Relaxed structures from a DFT study of these cases:
- the reaction Ru(dmbd)(CO)3 → Ru(dmbd)(CO)2* + CO (Ru(dmbd)(CO)3 = tricarbonyl(2,3-dimethylbutadiene)ruthenium) on amorphous Al2O3 with 7.2 OH per nm²
- the reaction O-H* + Ru(dmbd)(CO)3 → O-Ru(CO)3(dmbd·H)* (Ru(dmbd)(CO)3 = tricarbonyl(2,3-dimethylbutadiene)ruthenium) on amorphous Al2O3 with 7.2 OH per nm²
- tricarbonyl(2,3-dimethylbutadiene)ruthenium adsorbed on amorphous Al2O3 with 7.2 OH per nm²

They can include metastable forms and reference structures, such as a clean host or a free molecule. Learned potentials proposed many of the starting structures, and made any amorphous part.

A slab (Al36C9H24O64Ru), relaxed in r2SCAN+rVV10 with the first 52 atoms held:
134
Lattice="10.3634 0 0 -0.0736 10.699 0 0 0 32.5" pbc="T T F"
H 0.559 4.656 6
H 9.607 0.713 6.198
H 5.632 10.403 6.731
O 0.467 5.129 6.828
O 9.748 10.666 6.761
H 9.216 6.821 7.071
O 5.081 10.394 7.52
H 5.85 3.325 7.611
H 1.074 0.032 7.696
O 8.667 6.339 7.703
O 9.895 2.857 7.856
O 7.309 9.059 7.923
O 7.394 1.112 8.008
O 5.21 2.731 8.013
O 2.407 3.369 8.13
Al 9.449 4.684 8.081
Al 1.776 5.05 8.104
O 2.843 6.349 8.106
Al 8.641 10.293 8.097
O 1.708 0.529 8.281
Al 1.059 2.227 8.485
Al 5.694 1.061 8.626
O 7.882 4.029 8.639
O 9.609 8.793 8.656
Al 8.473 2.212 8.85
Al 5.698 9.097 8.78
Al 8.071 7.672 8.858
O 3.776 9.044 9.201
Al 3.864 3.176 9.336
O 0.419 4.942 9.326
O 9.387 0.712 9.424
Al 3.141 7.388 9.432
O 4.031 1.361 9.509
O 6.329 7.542 9.528
Al 2.936 10.63 9.5
O 5.972 10.427 9.972
Al 6.879 4.149 10.114
O 0.801 2.328 10.245
O 5.134 4.168 10.174
Al 10.305 8.272 10.16
O 1.593 7.613 10.329
O 9.011 7.104 10.36
O 7.605 2.534 10.503
O 2.728 4.054 10.619
Al 0.226 0.58 10.739
O 4.096 6.629 10.674
Al 0.954 4.024 10.782
O 1.936 10.629 10.955
O 7.274 5.504 11.122
Al 5.875 6.843 11.183
O 9.971 9.604 11.252
Al 4.009 4.947 11.604
Al 5.895 10.114 11.641
Al 8.889 5.94 11.714
O 10.05 4.548 11.951
Al 8.023 1.813 12.083
Al 1.985 7.264 12.082
O 9.747 1.319 12.215
O 6.379 8.445 12.205
O 4.392 10.524 12.494
O 6.889 0.555 12.575
O 2.478 5.648 12.568
O 5.23 5.977 12.621
O 4.527 3.559 12.735
O 0.261 7.414 12.661
Al 2.555 10.388 12.686
Al 10.091 9.118 12.899
O 2.735 8.527 13.063
O 7.662 3.126 13.174
O 2.312 1.42 13.319
O 8.601 5.92 13.532
O 0.881 10.216 13.533
Al 0.401 1.195 13.715
Al 6.027 3.339 13.746
Al 3.503 2.586 13.794
Al 9.643 4.349 13.806
Al 7.065 8.493 13.894
Al 5.356 0.23 14.03
O 8.816 8.616 13.97
O 0.304 2.91 14.325
Al 2.267 5.351 14.309
Al 5.136 6.137 14.326
O 5.086 1.914 14.46
O 0.546 5.493 14.532
Al 9.954 7.022 14.46
H 1.232 3.243 14.637
O 2.656 3.737 14.783
O 6.486 7.14 14.841
O 6.626 9.997 14.794
O 9.421 0.914 14.949
O 6.041 4.699 14.886
O 3.495 6.563 14.886
Al 2.848 8.331 14.933
O 3.887 9.988 14.901
Al 7.632 5.61 15.184
O 0.989 8.029 15.171
O 8.66 4.118 15.357
Al 8.049 10.657 15.673
Al 9.189 2.506 15.889
H 3.894 10.079 15.87
O 8.881 6.741 15.953
H 0.842 8.324 16.079
O 7.657 1.559 16.417
H 8.595 7.58 16.369
H 4.456 1.901 16.654
O 3 8.609 16.703
O 8.475 9.411 16.807
H 6.948 1.833 17.012
H 3.451 3.588 17.005
O 10.214 2.527 17.277
H 3.127 7.843 17.262
H 0.425 3.286 17.389
H 5.338 0.552 17.503
O 6.859 5.15 17.511
C 4.718 1.441 17.598
H 8.886 9.663 17.635
C 6.283 4.305 18.048
C 3.347 3.716 18.076
H 2.911 4.666 18.368
C 3.769 1.398 18.679
C 3.039 2.597 18.919
Ru 5.232 3.055 19.023
H 2.749 10.229 18.981
C 3.582 0.145 19.475
H 4.428 10.258 19.486
H 1.068 2.358 19.639
C 6.605 1.98 19.82
C 2.03 2.718 20.019
O 7.416 1.301 20.257
H 1.9 3.76 20.31
H 3.27 0.33 20.501
C 5.013 4.141 20.581
H 2.288 2.139 20.904
O 4.85 4.781 21.516

A slab (Al36C9H24O64Ru), relaxed in r2SCAN+rVV10 with the first 52 atoms held:
134
Lattice="10.3634 0 0 -0.0736 10.699 0 0 0 32.5" pbc="T T F"
H 0.559 4.656 6
H 9.607 0.713 6.198
H 5.632 10.403 6.731
O 0.467 5.129 6.828
O 9.748 10.666 6.761
H 9.216 6.821 7.071
O 5.081 10.394 7.52
H 5.85 3.325 7.611
H 1.074 0.032 7.696
O 8.667 6.339 7.703
O 9.895 2.857 7.856
O 7.309 9.059 7.923
O 7.394 1.112 8.008
O 5.21 2.731 8.013
O 2.407 3.369 8.13
Al 9.449 4.684 8.081
Al 1.776 5.05 8.104
O 2.843 6.349 8.106
Al 8.641 10.293 8.097
O 1.708 0.529 8.281
Al 1.059 2.227 8.485
Al 5.694 1.061 8.626
O 7.882 4.029 8.639
O 9.609 8.793 8.656
Al 8.473 2.212 8.85
Al 5.698 9.097 8.78
Al 8.071 7.672 8.858
O 3.776 9.044 9.201
Al 3.864 3.176 9.336
O 0.419 4.942 9.326
O 9.387 0.712 9.424
Al 3.141 7.388 9.432
O 4.031 1.361 9.509
O 6.329 7.542 9.528
Al 2.936 10.63 9.5
O 5.972 10.427 9.972
Al 6.879 4.149 10.114
O 0.801 2.328 10.245
O 5.134 4.168 10.174
Al 10.305 8.272 10.16
O 1.593 7.613 10.329
O 9.011 7.104 10.36
O 7.605 2.534 10.503
O 2.728 4.054 10.619
Al 0.226 0.58 10.739
O 4.096 6.629 10.674
Al 0.954 4.024 10.782
O 1.936 10.629 10.955
O 7.274 5.504 11.122
Al 5.875 6.843 11.183
O 9.971 9.604 11.252
Al 4.009 4.947 11.604
Al 5.885 10.12 11.641
Al 8.891 5.935 11.698
O 10.056 4.55 11.952
Al 8.015 1.815 12.089
Al 1.993 7.27 12.086
O 9.745 1.324 12.221
O 6.376 8.449 12.19
O 4.389 10.535 12.504
O 6.888 0.549 12.577
O 2.481 5.652 12.577
O 5.235 5.974 12.621
O 0.273 7.426 12.665
Al 2.554 10.401 12.678
O 4.515 3.57 12.769
Al 10.103 9.129 12.898
O 2.737 8.538 13.064
O 7.622 3.113 13.184
O 2.307 1.441 13.277
O 8.615 5.937 13.505
O 0.889 10.228 13.533
Al 0.416 1.208 13.721
Al 3.488 2.587 13.82
Al 6.005 3.332 13.789
Al 9.684 4.372 13.806
Al 7.071 8.508 13.868
Al 5.359 0.231 14.042
O 8.822 8.622 13.963
O 0.303 2.922 14.34
Al 2.272 5.36 14.323
Al 5.128 6.147 14.324
O 5.059 1.906 14.498
O 0.551 5.516 14.537
Al 9.961 7.044 14.458
H 1.243 3.256 14.661
O 2.629 3.74 14.8
O 6.492 7.149 14.802
O 6.638 9.992 14.785
O 6.041 4.72 14.918
O 3.496 6.577 14.888
Al 2.848 8.342 14.939
O 3.942 9.934 14.919
O 9.428 0.92 14.953
Al 7.638 5.635 15.084
O 0.984 8.046 15.173
O 8.648 4.148 15.323
Al 8.053 10.652 15.659
Al 9.128 2.519 15.842
O 8.855 6.74 15.941
H 3.967 10.011 15.888
H 0.857 8.328 16.088
O 2.046 1.024 16.157
O 7.594 1.559 16.331
H 8.569 7.585 16.345
O 2.964 8.605 16.72
O 8.484 9.42 16.806
H 7.001 1.809 17.045
C 2.452 1.57 17.081
O 10.029 2.627 17.315
H 3.017 7.815 17.26
H 10.308 3.514 17.546
H 9.004 9.658 17.575
O 2.143 5.13 17.846
C 2.464 4.081 18.188
O 6.012 2.681 18.424
C 4.867 2.571 18.517
H 0.96 10.023 18.49
H 10.307 0.715 18.717
Ru 3.004 2.334 18.739
H 3.216 10.166 19.043
C 0.65 0.048 19.213
C 3.146 0.335 19.678
C 1.797 0.809 19.815
H 9.982 2.507 19.767
H 0.054 10.193 20
H 3.838 0.413 20.507
C 1.623 2.072 20.453
C 0.276 2.709 20.611
H 0.377 3.788 20.726
C 2.827 2.729 20.895
H 2.712 3.747 21.249
H 3.592 2.167 21.418
H 10.162 2.329 21.521

A slab (Al36C9H24O64Ru), relaxed in r2SCAN+rVV10 with the first 52 atoms held:
134
Lattice="10.3634 0 0 -0.0736 10.699 0 0 0 32.5" pbc="T T F"
H 0.559 4.656 6
H 9.607 0.713 6.198
H 5.632 10.403 6.731
O 0.467 5.129 6.828
O 9.748 10.666 6.761
H 9.216 6.821 7.071
O 5.081 10.394 7.52
H 5.85 3.325 7.611
H 1.074 0.032 7.696
O 8.667 6.339 7.703
O 9.895 2.857 7.856
O 7.309 9.059 7.923
O 7.394 1.112 8.008
O 5.21 2.731 8.013
O 2.407 3.369 8.13
Al 9.449 4.684 8.081
Al 1.776 5.05 8.104
O 2.843 6.349 8.106
Al 8.641 10.293 8.097
O 1.708 0.529 8.281
Al 1.059 2.227 8.485
Al 5.694 1.061 8.626
O 7.882 4.029 8.639
O 9.609 8.793 8.656
Al 8.473 2.212 8.85
Al 5.698 9.097 8.78
Al 8.071 7.672 8.858
O 3.776 9.044 9.201
Al 3.864 3.176 9.336
O 0.419 4.942 9.326
O 9.387 0.712 9.424
Al 3.141 7.388 9.432
O 4.031 1.361 9.509
O 6.329 7.542 9.528
Al 2.936 10.63 9.5
O 5.972 10.427 9.972
Al 6.879 4.149 10.114
O 0.801 2.328 10.245
O 5.134 4.168 10.174
Al 10.305 8.272 10.16
O 1.593 7.613 10.329
O 9.011 7.104 10.36
O 7.605 2.534 10.503
O 2.728 4.054 10.619
Al 0.226 0.58 10.739
O 4.096 6.629 10.674
Al 0.954 4.024 10.782
O 1.936 10.629 10.955
O 7.274 5.504 11.122
Al 5.875 6.843 11.183
O 9.971 9.604 11.252
Al 4.009 4.947 11.604
Al 5.875 10.119 11.64
Al 8.893 5.929 11.703
O 10.069 4.556 11.958
Al 8.006 1.814 12.094
Al 1.996 7.28 12.081
O 9.728 1.31 12.212
O 6.37 8.453 12.194
O 4.381 10.548 12.504
O 6.868 0.552 12.584
O 2.483 5.656 12.573
O 5.235 5.977 12.619
O 0.288 7.439 12.672
Al 2.547 10.404 12.674
O 4.494 3.603 12.81
Al 10.108 9.144 12.902
O 2.752 8.536 13.067
O 7.596 3.109 13.182
O 2.296 1.456 13.251
O 8.629 5.939 13.509
O 0.902 10.241 13.525
Al 0.392 1.227 13.728
Al 3.5 2.546 13.786
Al 6.007 3.339 13.818
Al 9.71 4.357 13.831
Al 7.082 8.517 13.87
Al 5.379 0.231 14.036
O 8.83 8.616 13.957
Al 2.263 5.403 14.306
Al 5.145 6.159 14.321
O 0.22 2.895 14.368
O 5.046 1.905 14.499
Al 9.959 7.055 14.455
O 0.562 5.529 14.555
H 1.607 3.343 14.814
O 2.575 3.715 14.794
O 6.503 7.156 14.801
O 6.644 9.993 14.791
O 6.034 4.73 14.934
O 3.505 6.56 14.891
Al 2.857 8.351 14.938
O 3.959 9.931 14.919
O 9.449 0.839 14.968
Al 7.653 5.64 15.094
O 0.998 8.053 15.174
O 8.643 4.169 15.339
Al 8.042 10.664 15.692
Al 9.214 2.519 15.763
O 8.863 6.762 15.945
H 4.008 9.994 15.888
O 2.066 1.008 16.129
H 0.881 8.299 16.101
O 7.605 1.604 16.274
H 8.566 7.606 16.345
O 2.991 8.585 16.719
O 8.41 9.422 16.853
H 7.062 1.875 17.02
C 2.464 1.513 17.08
O 10.054 2.603 17.287
H 3.065 7.791 17.251
H 10.234 3.501 17.57
H 8.977 9.636 17.595
O 2.161 5.045 17.894
C 2.478 3.993 18.231
H 0.905 9.961 18.441
O 6.028 2.534 18.511
C 4.881 2.443 18.576
H 10.293 0.686 18.658
Ru 3.006 2.234 18.758
H 3.164 10.059 18.997
C 0.531 10.691 19.163
C 3.104 0.214 19.654
H 9.992 2.463 19.748
C 1.764 0.711 19.791
H -0.023 10.148 19.936
H 3.79 0.259 20.491
C 1.61 1.964 20.456
C 0.272 2.621 20.612
H 0.391 3.694 20.77
C 2.823 2.588 20.92
H 2.726 3.601 21.294
H 3.572 2 21.437
H 10.132 2.216 21.496

A slab (Al36C9H24O64Ru), relaxed in r2SCAN+rVV10 with the first 52 atoms held:
134
Lattice="10.3634 0 0 -0.0736 10.699 0 0 0 32.5" pbc="T T F"
H 0.559 4.656 6
H 9.607 0.713 6.198
H 5.632 10.403 6.731
O 0.467 5.129 6.828
O 9.748 10.666 6.761
H 9.216 6.821 7.071
O 5.081 10.394 7.52
H 5.85 3.325 7.611
H 1.074 0.032 7.696
O 8.667 6.339 7.703
O 9.895 2.857 7.856
O 7.309 9.059 7.923
O 7.394 1.112 8.008
O 5.21 2.731 8.013
O 2.407 3.369 8.13
Al 9.449 4.684 8.081
Al 1.776 5.05 8.104
O 2.843 6.349 8.106
Al 8.641 10.293 8.097
O 1.708 0.529 8.281
Al 1.059 2.227 8.485
Al 5.694 1.061 8.626
O 7.882 4.029 8.639
O 9.609 8.793 8.656
Al 8.473 2.212 8.85
Al 5.698 9.097 8.78
Al 8.071 7.672 8.858
O 3.776 9.044 9.201
Al 3.864 3.176 9.336
O 0.419 4.942 9.326
O 9.387 0.712 9.424
Al 3.141 7.388 9.432
O 4.031 1.361 9.509
O 6.329 7.542 9.528
Al 2.936 10.63 9.5
O 5.972 10.427 9.972
Al 6.879 4.149 10.114
O 0.801 2.328 10.245
O 5.134 4.168 10.174
Al 10.305 8.272 10.16
O 1.593 7.613 10.329
O 9.011 7.104 10.36
O 7.605 2.534 10.503
O 2.728 4.054 10.619
Al 0.226 0.58 10.739
O 4.096 6.629 10.674
Al 0.954 4.024 10.782
O 1.936 10.629 10.955
O 7.274 5.504 11.122
Al 5.875 6.843 11.183
O 9.971 9.604 11.252
Al 4.009 4.947 11.604
Al 5.885 10.121 11.641
Al 8.891 5.934 11.699
O 10.056 4.549 11.953
Al 8.018 1.816 12.09
Al 1.99 7.269 12.085
O 9.747 1.326 12.222
O 6.378 8.45 12.193
O 4.387 10.535 12.502
O 6.884 0.555 12.573
O 2.478 5.651 12.571
O 5.234 5.975 12.622
O 0.269 7.426 12.667
Al 2.552 10.401 12.677
O 4.513 3.571 12.77
Al 10.1 9.13 12.899
O 2.733 8.536 13.064
O 7.625 3.12 13.178
O 2.312 1.437 13.287
O 8.617 5.937 13.507
O 0.887 10.228 13.531
Al 0.414 1.206 13.729
Al 3.491 2.586 13.826
Al 6.008 3.336 13.782
Al 9.68 4.367 13.807
Al 7.07 8.513 13.875
Al 5.359 0.234 14.038
O 8.823 8.631 13.975
O 0.305 2.921 14.345
Al 2.274 5.352 14.315
Al 5.13 6.146 14.326
O 5.068 1.909 14.5
O 0.554 5.515 14.539
Al 9.965 7.043 14.461
H 1.248 3.252 14.664
O 2.629 3.736 14.805
O 6.491 7.151 14.806
O 6.638 10.003 14.78
O 9.409 0.927 14.945
O 6.046 4.72 14.915
O 3.493 6.57 14.884
Al 2.844 8.336 14.936
O 3.947 9.929 14.915
Al 7.641 5.635 15.087
O 0.981 8.057 15.18
O 8.647 4.142 15.325
Al 8.061 10.639 15.663
Al 9.149 2.521 15.86
O 8.86 6.738 15.939
H 4.009 9.952 15.887
O 1.851 0.915 16.127
H 0.815 8.391 16.072
H 8.586 7.595 16.33
O 7.627 1.546 16.385
O 3 8.577 16.718
O 8.575 9.397 16.773
H 6.951 1.778 17.021
C 2.465 1.166 17.061
H 3.177 7.782 17.223
O 10.073 2.645 17.315
H 0.178 3.475 17.42
H 8.314 9.487 17.69
O 5.736 10.354 17.877
C 4.915 0.343 18.115
O 4.491 4.26 18.185
C 4.126 3.188 18.363
H 0.053 0.395 18.658
Ru 3.456 1.413 18.675
H 0.965 9.624 18.772
H 0.838 2.47 19.326
C 0.597 10.49 19.324
H 2.752 8.791 19.545
C 1.693 2.064 19.85
C 1.78 0.633 19.883
H -0.034 10.13 20.143
C 3.002 0.082 20.372
H 4.252 9.097 20.43
C 3.182 9.303 20.405
H 2.058 2.651 20.683
C 4.007 1.033 20.777
H 4.982 0.624 21.016
H 2.744 8.875 21.312
H 3.733 1.892 21.377

A slab (Al36C9H24O64Ru), relaxed in r2SCAN+rVV10 with the first 52 atoms held:
134
Lattice="10.3634 0 0 -0.0736 10.699 0 0 0 32.5" pbc="T T F"
H 0.559 4.656 6
H 9.607 0.713 6.198
H 5.632 10.403 6.731
O 0.467 5.129 6.828
O 9.748 10.666 6.761
H 9.216 6.821 7.071
O 5.081 10.394 7.52
H 5.85 3.325 7.611
H 1.074 0.032 7.696
O 8.667 6.339 7.703
O 9.895 2.857 7.856
O 7.309 9.059 7.923
O 7.394 1.112 8.008
O 5.21 2.731 8.013
O 2.407 3.369 8.13
Al 9.449 4.684 8.081
Al 1.776 5.05 8.104
O 2.843 6.349 8.106
Al 8.641 10.293 8.097
O 1.708 0.529 8.281
Al 1.059 2.227 8.485
Al 5.694 1.061 8.626
O 7.882 4.029 8.639
O 9.609 8.793 8.656
Al 8.473 2.212 8.85
Al 5.698 9.097 8.78
Al 8.071 7.672 8.858
O 3.776 9.044 9.201
Al 3.864 3.176 9.336
O 0.419 4.942 9.326
O 9.387 0.712 9.424
Al 3.141 7.388 9.432
O 4.031 1.361 9.509
O 6.329 7.542 9.528
Al 2.936 10.63 9.5
O 5.972 10.427 9.972
Al 6.879 4.149 10.114
O 0.801 2.328 10.245
O 5.134 4.168 10.174
Al 10.305 8.272 10.16
O 1.593 7.613 10.329
O 9.011 7.104 10.36
O 7.605 2.534 10.503
O 2.728 4.054 10.619
Al 0.226 0.58 10.739
O 4.096 6.629 10.674
Al 0.954 4.024 10.782
O 1.936 10.629 10.955
O 7.274 5.504 11.122
Al 5.875 6.843 11.183
O 9.971 9.604 11.252
Al 4.009 4.947 11.604
Al 5.895 10.12 11.644
Al 8.888 5.939 11.714
O 10.048 4.544 11.954
Al 8.027 1.813 12.084
Al 1.988 7.263 12.081
O 9.753 1.328 12.211
O 6.374 8.446 12.199
O 4.392 10.528 12.501
O 6.898 0.554 12.574
O 2.475 5.645 12.568
O 5.232 5.974 12.615
O 0.263 7.417 12.658
Al 2.555 10.39 12.688
O 4.515 3.563 12.755
Al 10.091 9.12 12.897
O 2.739 8.526 13.06
O 7.669 3.122 13.185
O 2.307 1.425 13.325
O 8.599 5.923 13.531
O 0.882 10.217 13.531
Al 0.403 1.195 13.711
Al 3.499 2.586 13.824
Al 6.027 3.33 13.753
Al 9.632 4.352 13.809
Al 7.062 8.491 13.883
Al 5.337 0.225 14.047
O 8.812 8.618 13.96
Al 2.262 5.347 14.309
Al 5.138 6.13 14.318
O 0.285 2.903 14.367
Al 9.956 7.022 14.447
O 5.085 1.911 14.474
O 0.541 5.49 14.526
H 1.235 3.248 14.658
O 2.618 3.726 14.799
O 6.484 7.141 14.832
O 6.613 9.986 14.793
O 9.401 0.9 14.921
O 6.043 4.697 14.881
O 3.498 6.551 14.878
Al 2.855 8.323 14.93
O 3.869 9.987 14.908
Al 7.627 5.626 15.202
O 0.995 8.024 15.16
O 8.655 4.133 15.372
Al 8.033 10.656 15.655
Al 9.188 2.502 15.844
O 8.896 6.763 15.944
H 3.863 10.1 15.874
H 0.874 8.272 16.085
O 7.628 1.576 16.364
H 8.606 7.602 16.354
O 3.001 8.578 16.698
O 8.46 9.445 16.828
H 6.999 1.849 17.037
O 4.224 1.375 17.245
O 10.112 2.444 17.307
O 6.818 5.484 17.348
H 3.075 7.809 17.262
H 0.502 3.025 17.409
H 9.096 9.692 17.502
C 4.738 2.188 17.867
C 6.259 4.682 17.967
H 8.329 1.191 19.019
Ru 5.457 3.429 19.139
H 6.901 0.149 19.18
H 9.053 3.132 19.152
C 3.782 4.307 19.45
C 7.543 0.863 19.699
O 2.801 4.856 19.658
H 8.764 4.741 19.83
C 8.685 3.671 20.026
C 6.743 2.002 20.256
H 4.905 0.891 20.401
C 7.285 3.313 20.418
H 8.018 0.324 20.525
C 5.366 1.84 20.653
H 9.351 3.446 20.865
C 6.39 4.309 20.932
H 6.744 5.333 20.904
H 5.023 2.256 21.593
H 5.744 4.085 21.772

A slab (Al36C9H24O64Ru), relaxed in r2SCAN+rVV10 with the first 52 atoms held:
134
Lattice="10.3634 0 0 -0.0736 10.699 0 0 0 32.5" pbc="T T F"
H 0.559 4.656 6
H 9.607 0.713 6.198
H 5.632 10.403 6.731
O 0.467 5.129 6.828
O 9.748 10.666 6.761
H 9.216 6.821 7.071
O 5.081 10.394 7.52
H 5.85 3.325 7.611
H 1.074 0.032 7.696
O 8.667 6.339 7.703
O 9.895 2.857 7.856
O 7.309 9.059 7.923
O 7.394 1.112 8.008
O 5.21 2.731 8.013
O 2.407 3.369 8.13
Al 9.449 4.684 8.081
Al 1.776 5.05 8.104
O 2.843 6.349 8.106
Al 8.641 10.293 8.097
O 1.708 0.529 8.281
Al 1.059 2.227 8.485
Al 5.694 1.061 8.626
O 7.882 4.029 8.639
O 9.609 8.793 8.656
Al 8.473 2.212 8.85
Al 5.698 9.097 8.78
Al 8.071 7.672 8.858
O 3.776 9.044 9.201
Al 3.864 3.176 9.336
O 0.419 4.942 9.326
O 9.387 0.712 9.424
Al 3.141 7.388 9.432
O 4.031 1.361 9.509
O 6.329 7.542 9.528
Al 2.936 10.63 9.5
O 5.972 10.427 9.972
Al 6.879 4.149 10.114
O 0.801 2.328 10.245
O 5.134 4.168 10.174
Al 10.305 8.272 10.16
O 1.593 7.613 10.329
O 9.011 7.104 10.36
O 7.605 2.534 10.503
O 2.728 4.054 10.619
Al 0.226 0.58 10.739
O 4.096 6.629 10.674
Al 0.954 4.024 10.782
O 1.936 10.629 10.955
O 7.274 5.504 11.122
Al 5.875 6.843 11.183
O 9.971 9.604 11.252
Al 4.009 4.947 11.604
Al 5.88 10.122 11.642
Al 8.894 5.926 11.706
O 10.067 4.551 11.957
Al 8.008 1.816 12.091
Al 1.993 7.275 12.082
O 9.727 1.311 12.205
O 6.365 8.451 12.193
O 4.379 10.543 12.5
O 6.87 0.557 12.584
O 2.479 5.65 12.573
O 5.238 5.97 12.618
O 0.283 7.435 12.673
Al 2.543 10.397 12.688
O 4.499 3.596 12.792
Al 10.096 9.138 12.902
O 2.751 8.531 13.067
O 7.613 3.122 13.174
O 2.293 1.442 13.289
O 8.625 5.927 13.513
O 0.889 10.235 13.528
Al 0.368 1.219 13.724
Al 3.501 2.55 13.77
Al 6.016 3.343 13.796
Al 9.701 4.341 13.834
Al 7.069 8.509 13.871
Al 5.348 0.233 14.039
O 8.817 8.611 13.955
Al 2.257 5.402 14.311
Al 5.145 6.152 14.32
O 0.218 2.883 14.372
O 5.052 1.917 14.488
O 0.555 5.519 14.548
Al 9.956 7.045 14.456
H 1.618 3.334 14.821
O 2.582 3.71 14.786
O 6.501 7.146 14.804
O 6.601 9.981 14.787
O 6.036 4.72 14.928
O 3.506 6.557 14.873
Al 2.856 8.348 14.935
O 3.851 10.023 14.906
O 9.421 0.827 14.95
Al 7.655 5.63 15.101
O 0.997 8.042 15.178
O 8.648 4.157 15.361
Al 8.007 10.667 15.68
Al 9.229 2.504 15.783
O 8.859 6.762 15.945
H 3.839 10.158 15.87
H 0.874 8.281 16.105
O 7.587 1.61 16.256
H 8.556 7.604 16.343
H 3.442 1.956 16.571
O 3.046 8.569 16.693
H 5.053 3.045 16.847
O 8.37 9.43 16.848
H 6.906 1.921 16.86
H 2.993 7.783 17.238
O 10.119 2.413 17.265
H 2.096 1.088 17.45
O 2.16 5.429 17.448
C 3.074 1.553 17.506
H 0.137 3.208 17.635
H 8.951 9.659 17.576
C 5.3 3.04 17.902
C 2.616 4.563 18.054
H 6.109 3.712 18.172
C 4.004 1.052 18.479
C 5.179 1.836 18.691
H 4.118 9.66 18.8
Ru 3.406 3.126 19.02
H 6.93 0.753 19.241
H 2.564 10.313 19.27
C 3.634 10.517 19.276
C 6.232 1.466 19.693
H 6.81 2.342 19.985
C 1.881 2.587 20.045
H 3.977 10.586 20.307
C 4.163 4.121 20.468
H 5.822 1.003 20.589
O 0.974 2.227 20.643
O 4.651 4.712 21.32

A slab (Al36C8H24O63Ru), relaxed in r2SCAN+rVV10 with the first 52 atoms held:
132
Lattice="10.3634 0 0 -0.0736 10.699 0 0 0 32.5" pbc="T T F"
H 0.559 4.656 6
H 9.607 0.713 6.198
H 5.632 10.403 6.731
O 0.467 5.129 6.828
O 9.748 10.666 6.761
H 9.216 6.821 7.071
O 5.081 10.394 7.52
H 5.85 3.325 7.611
H 1.074 0.032 7.696
O 8.667 6.339 7.703
O 9.895 2.857 7.856
O 7.309 9.059 7.923
O 7.394 1.112 8.008
O 5.21 2.731 8.013
O 2.407 3.369 8.13
Al 9.449 4.684 8.081
Al 1.776 5.05 8.104
O 2.843 6.349 8.106
Al 8.641 10.293 8.097
O 1.708 0.529 8.281
Al 1.059 2.227 8.485
Al 5.694 1.061 8.626
O 7.882 4.029 8.639
O 9.609 8.793 8.656
Al 8.473 2.212 8.85
Al 5.698 9.097 8.78
Al 8.071 7.672 8.858
O 3.776 9.044 9.201
Al 3.864 3.176 9.336
O 0.419 4.942 9.326
O 9.387 0.712 9.424
Al 3.141 7.388 9.432
O 4.031 1.361 9.509
O 6.329 7.542 9.528
Al 2.936 10.63 9.5
O 5.972 10.427 9.972
Al 6.879 4.149 10.114
O 0.801 2.328 10.245
O 5.134 4.168 10.174
Al 10.305 8.272 10.16
O 1.593 7.613 10.329
O 9.011 7.104 10.36
O 7.605 2.534 10.503
O 2.728 4.054 10.619
Al 0.226 0.58 10.739
O 4.096 6.629 10.674
Al 0.954 4.024 10.782
O 1.936 10.629 10.955
O 7.274 5.504 11.122
Al 5.875 6.843 11.183
O 9.971 9.604 11.252
Al 4.009 4.947 11.604
Al 5.889 10.118 11.64
Al 8.888 5.929 11.699
O 10.062 4.556 11.957
Al 8.021 1.816 12.094
Al 1.992 7.276 12.083
O 9.75 1.322 12.224
O 6.377 8.445 12.189
O 4.387 10.523 12.502
O 6.887 0.55 12.576
O 2.483 5.661 12.572
O 5.238 5.973 12.617
O 0.283 7.448 12.683
Al 2.547 10.414 12.678
O 4.517 3.572 12.772
Al 10.094 9.149 12.9
O 2.736 8.543 13.064
O 7.62 3.119 13.181
O 2.313 1.445 13.271
O 8.624 5.938 13.51
O 0.884 10.235 13.55
Al 0.408 1.219 13.75
Al 3.485 2.592 13.828
Al 6.006 3.326 13.79
Al 9.693 4.371 13.821
Al 7.068 8.504 13.867
Al 5.348 0.23 14.032
O 8.819 8.629 13.962
O 0.319 2.937 14.336
Al 2.278 5.364 14.314
Al 5.142 6.134 14.317
O 5.054 1.899 14.495
O 0.559 5.532 14.547
Al 9.971 7.06 14.455
H 1.251 3.259 14.663
O 2.651 3.76 14.803
O 6.495 7.146 14.808
O 6.608 9.98 14.777
O 9.361 0.961 14.926
O 6.053 4.716 14.918
O 3.513 6.581 14.879
Al 2.855 8.332 14.914
O 3.901 9.926 14.931
Al 7.651 5.636 15.091
O 1.011 8.064 15.209
O 8.654 4.146 15.336
Al 8.02 10.663 15.645
Al 9.072 2.515 15.909
O 8.868 6.758 15.939
H 3.928 10.135 15.886
O 1.703 1.183 16.057
H 0.913 8.136 16.168
H 8.578 7.61 16.331
O 7.538 1.548 16.355
O 2.992 8.381 16.765
O 8.475 9.416 16.765
C 2.124 0.498 16.889
H 6.926 1.652 17.09
H 3.602 7.74 17.133
O 9.899 2.53 17.419
H 0.276 3.123 17.544
H 8.959 9.686 17.548
C 4.591 0.216 18.12
Ru 2.851 10.095 18.171
O 5.547 0.86 18.276
H 0.26 7.718 18.663
H 10.005 0.444 18.93
H 1.759 6.809 18.866
C 1.099 7.539 19.337
H 9.593 9.415 19.299
C 10.144 10.306 19.602
H 1.792 1.466 19.703
H 3.762 7.774 19.653
C 1.862 8.785 19.683
C 1.255 10.065 19.716
C 3.292 8.735 19.84
C 2.239 0.488 19.854
H 0.701 7.077 20.245
H 3.767 9.305 20.629
H 9.756 10.589 20.585
H 2.975 0.478 20.653
